Relaxed structures: I41/amd ZrSiO4(110) on P42/mnm MnF2(101)

2 cells of ZrSiO4(110) on 2 of MnF2(101), with [001] along [10-1]; the film is strained by +3.5% and −2.4% in the plane and −1.0% along its normal. The learned potential PET-MAD placed the film on the substrate, for up to three pairs of terminations. DFT then relaxed up to 6 Å on each side of the interface, with the rest of the substrate held and the rest of the film rigid, and the same atoms of each slab alone.

The strained slab of I41/amd ZrSiO4(110) alone (64 O, 16 Si and 16 Zr atoms), relaxed in r2SCAN+rVV10:
96
Lattice="0 5.8483 0 -9.6708 0 0 0 0 32" pbc="T T F"
O -4.197 0.074 6.968
O -2.943 2.647 6.97
O -9.033 2.998 6.968
O -7.778 5.571 6.97
Si -3.571 1.36 7.76
Si -8.406 4.285 7.76
Zr -8.407 1.36 8.02
Zr -3.571 4.285 8.02
O -2.576 0.404 8.698
O -4.568 2.317 8.695
O -7.412 3.328 8.698
O -9.404 5.241 8.695
O -6.888 0.949 9.391
O -0.256 1.772 9.39
O -2.053 3.873 9.391
O -5.091 4.696 9.39
Zr -5.989 2.822 10.208
Si -1.154 2.822 10.242
Si -5.989 5.747 10.242
Zr -1.153 5.747 10.208
O -5.116 0.951 11.093
O -2.025 1.77 11.095
O -0.281 3.875 11.093
O -6.86 4.694 11.095
O -9.275 0.308 11.66
O -7.536 2.413 11.662
O -4.44 3.232 11.66
O -2.701 5.338 11.662
Si -8.406 1.361 12.53
Zr -3.571 1.36 12.532
Zr -8.407 4.284 12.532
Si -3.571 4.285 12.53
O -7.54 0.306 13.399
O -9.275 2.414 13.396
O -2.705 3.23 13.399
O -4.44 5.338 13.396
O -2.022 0.953 13.978
O -5.124 1.768 13.976
O -6.858 3.877 13.978
O -0.288 4.693 13.976
Si -5.99 2.823 14.845
Zr -1.153 2.824 14.842
Zr -5.988 5.748 14.842
Si -1.155 5.747 14.845
O -0.282 0.954 15.709
O -6.861 1.768 15.71
O -5.117 3.878 15.709
O -2.025 4.692 15.71
O -4.441 0.305 16.289
O -2.698 2.416 16.292
O -9.276 3.23 16.289
O -7.534 5.34 16.292
Zr -8.407 1.36 17.157
Si -3.571 1.361 17.155
Si -8.406 4.285 17.155
Zr -3.571 4.284 17.157
O -2.705 0.306 18.024
O -4.44 2.414 18.022
O -7.54 3.23 18.024
O -9.275 5.338 18.022
O -6.858 0.953 18.603
O -0.288 1.768 18.601
O -2.022 3.877 18.603
O -5.124 4.693 18.601
Zr -5.988 2.824 19.468
Si -1.155 2.823 19.47
Si -5.99 5.747 19.47
Zr -1.153 5.748 19.468
O -5.121 0.951 20.339
O -2.022 1.771 20.341
O -0.285 3.876 20.339
O -6.857 4.695 20.341
O -9.276 0.308 20.904
O -7.536 2.415 20.906
O -4.44 3.232 20.904
O -2.7 5.339 20.906
Si -8.406 1.361 21.758
Zr -3.571 1.36 21.795
Zr -8.407 4.284 21.795
Si -3.571 4.285 21.758
O -7.504 0.315 22.612
O -9.31 2.407 22.61
O -2.668 3.239 22.612
O -4.475 5.331 22.61
O -2.156 0.849 23.305
O -4.993 1.871 23.3
O -6.991 3.773 23.305
O -0.157 4.795 23.3
Zr -1.154 2.821 23.972
Zr -5.99 5.745 23.972
Si -5.989 2.822 24.247
Si -1.153 5.746 24.247
O -0.541 1.189 25.042
O -6.597 1.532 25.045
O -5.376 4.113 25.042
O -1.762 4.456 25.045
